Relaxed structures: Im-3m Nb(100) on P42/mnm MgTa2O6(100)

4 cells of Nb(100) on 1 of MgTa2O6(100), with [01-1] along [010]; the film is strained by +1.0% and −1.5% in the plane and +0.5% along its normal. The learned potential PET-MAD placed the film on the substrate, for up to three pairs of terminations. DFT then relaxed up to 6 Å on each side of the interface, with the rest of the substrate held and the rest of the film rigid, and the same atoms of each slab alone.

The interface (8 Mg, 28 Nb, 48 O and 16 Ta atoms), relaxed in r2SCAN+rVV10:
100
Lattice="4.7057 0 0 0 9.1756 0 0 0 43.2" pbc="T T F"
O 2.829 2.908 6.634
O 2.824 6.266 6.631
O 3.132 0 6.768
Mg 2.354 4.588 7.609
Ta 2.459 1.528 7.739
Ta 2.459 7.645 7.737
O 1.206 9.173 8.355
O 1.237 2.949 8.594
O 1.24 6.227 8.598
O 3.691 1.589 9.148
O 3.692 7.586 9.146
O 3.742 4.588 9.18
Mg 0.037 -0.001 10.025
Ta 0.013 3.071 10.056
Ta 0.014 6.106 10.057
O 0.9 4.588 10.945
O 0.942 1.605 10.989
O 0.941 7.571 10.991
O 3.244 0 11.513
O 3.284 2.977 11.464
O 3.283 6.199 11.464
Ta 2.353 1.539 12.41
Mg 2.353 4.588 12.41
Ta 2.353 7.637 12.41
O 1.456 0 13.306
O 1.403 2.984 13.36
O 1.403 6.192 13.36
O 3.756 1.604 13.812
O 3.756 7.571 13.812
O 3.809 4.588 13.866
Mg 0 0 14.762
Ta 0 3.049 14.762
Ta 0 6.127 14.762
O 0.95 1.604 15.713
O 0.897 4.588 15.659
O 0.95 7.571 15.713
O 3.25 0 16.218
O 3.303 2.984 16.165
O 3.303 6.192 16.165
Ta 2.353 1.539 17.115
Mg 2.353 4.588 17.115
Ta 2.353 7.637 17.115
O 1.456 0 18.012
O 1.403 2.984 18.065
O 1.403 6.192 18.065
O 3.756 1.604 18.518
O 3.756 7.571 18.518
O 3.809 4.588 18.571
Mg 0 0 19.468
Ta 0 3.049 19.468
Ta 0 6.127 19.468
O 0.919 4.609 20.328
O 0.961 1.601 20.382
O 1.004 7.583 20.389
O 3.327 3.001 20.898
O 3.326 0 20.983
O 3.386 6.224 20.952
Ta 2.386 7.751 21.745
Mg 2.332 4.615 21.805
Ta 2.235 1.718 21.926
O 1.419 0.005 22.7
O 1.308 3.05 22.707
O 1.418 6.203 22.721
O 3.553 1.648 23.406
O 3.609 4.598 23.399
O 3.676 7.636 23.398
Ta 4.682 6.092 23.93
Mg 4.691 0.123 24.01
Ta 4.126 3.091 24.672
O 0.826 4.48 25.111
O 0.64 1.654 25.263
O 0.951 7.138 25.304
Nb 1.976 3.151 26.537
Nb 0.078 5.658 26.754
Nb 2.125 7.792 26.851
Nb 4.271 1.089 26.956
Nb 4.349 3.252 28.39
Nb 2.121 5.553 28.431
Nb 4.462 7.887 28.546
Nb 1.979 0.974 28.552
Nb 2.017 3.28 30.118
Nb 4.388 5.537 30.102
Nb 2.03 7.828 30.142
Nb 4.38 0.986 30.166
Nb 2.021 0.965 31.773
Nb 4.374 3.259 31.773
Nb 2.021 5.553 31.773
Nb 4.374 7.846 31.773
Nb 4.375 0.966 33.442
Nb 2.022 3.26 33.442
Nb 4.375 5.554 33.442
Nb 2.022 7.848 33.442
Nb 2.019 0.963 35.106
Nb 4.372 3.256 35.106
Nb 2.019 5.55 35.106
Nb 4.372 7.844 35.106
Nb 4.37 0.959 36.581
Nb 2.018 3.252 36.581
Nb 4.37 5.546 36.581
Nb 2.018 7.84 36.581

The slab of P42/mnm MgTa2O6(100) alone (8 Mg, 48 O and 16 Ta atoms), relaxed in r2SCAN+rVV10:
72
Lattice="4.7057 0 0 0 9.1756 0 0 0 32" pbc="T T F"
O 2.829 2.908 6.697
O 2.824 6.266 6.694
O 3.132 0 6.83
Mg 2.354 4.588 7.672
Ta 2.459 1.528 7.802
Ta 2.459 7.645 7.8
O 1.206 9.173 8.418
O 1.237 2.949 8.656
O 1.24 6.227 8.661
O 3.691 1.589 9.211
O 3.742 4.588 9.243
O 3.692 7.586 9.209
Mg 0.037 -0.001 10.088
Ta 0.013 3.071 10.119
Ta 0.014 6.106 10.12
O 0.9 4.588 11.008
O 0.942 1.605 11.052
O 0.941 7.571 11.054
O 3.284 2.977 11.527
O 3.283 6.199 11.527
O 3.244 0 11.576
Ta 2.353 1.539 12.472
Mg 2.353 4.588 12.472
Ta 2.353 7.637 12.472
O 1.456 0 13.369
O 1.403 2.984 13.422
O 1.403 6.192 13.422
O 3.756 1.604 13.875
O 3.809 4.588 13.928
O 3.756 7.571 13.875
Mg 0 0 14.825
Ta 0 3.049 14.825
Ta 0 6.127 14.825
O 0.897 4.588 15.722
O 0.95 1.604 15.775
O 0.95 7.571 15.775
O 3.303 2.984 16.228
O 3.303 6.192 16.228
O 3.25 0 16.281
Ta 2.353 1.539 17.178
Mg 2.353 4.588 17.178
Ta 2.353 7.637 17.178
O 1.456 0 18.075
O 1.403 2.984 18.128
O 1.403 6.192 18.128
O 3.756 1.604 18.581
O 3.809 4.588 18.634
O 3.756 7.571 18.581
Mg 0 0 19.531
Ta 0 3.049 19.531
Ta 0 6.127 19.531
O 0.894 4.588 20.429
O 0.937 1.612 20.477
O 0.937 7.563 20.477
O 3.256 0 21.003
O 3.299 2.982 20.951
O 3.299 6.193 20.952
Ta 2.366 1.52 21.887
Mg 2.386 4.588 21.916
Ta 2.366 7.655 21.887
O 1.388 0 22.753
O 1.331 2.997 22.795
O 1.331 6.179 22.795
O 3.587 1.64 23.354
O 3.587 7.536 23.354
O 3.567 4.588 23.578
Ta 0.106 3.057 24.211
Ta 0.106 6.118 24.211
Mg 0.007 0 24.322
O 0.788 4.588 25.172
O 0.5 1.672 25.298
O 0.501 7.503 25.298

The strained slab of Im-3m Nb(100) alone (28 Nb atoms), relaxed in r2SCAN+rVV10:
28
Lattice="4.7057 0 0 0 9.1756 0 0 0 23.04" pbc="T T F"
Nb 4.299 0.93 6.736
Nb 1.959 3.204 6.736
Nb 4.3 5.507 6.736
Nb 1.959 7.788 6.736
Nb 1.956 0.927 8.212
Nb 4.309 3.221 8.214
Nb 1.956 5.515 8.213
Nb 4.309 7.809 8.21
Nb 4.31 0.931 9.859
Nb 1.958 3.226 9.859
Nb 4.31 5.52 9.859
Nb 1.958 7.815 9.858
Nb 1.959 0.935 11.518
Nb 4.312 3.229 11.518
Nb 1.959 5.522 11.518
Nb 4.312 7.816 11.518
Nb 4.313 0.936 13.187
Nb 1.96 3.23 13.187
Nb 4.313 5.524 13.187
Nb 1.96 7.817 13.187
Nb 1.957 0.932 14.851
Nb 4.31 3.226 14.851
Nb 1.957 5.52 14.851
Nb 4.31 7.814 14.851
Nb 4.308 0.929 16.326
Nb 1.956 3.223 16.326
Nb 4.308 5.516 16.326
Nb 1.956 7.81 16.326
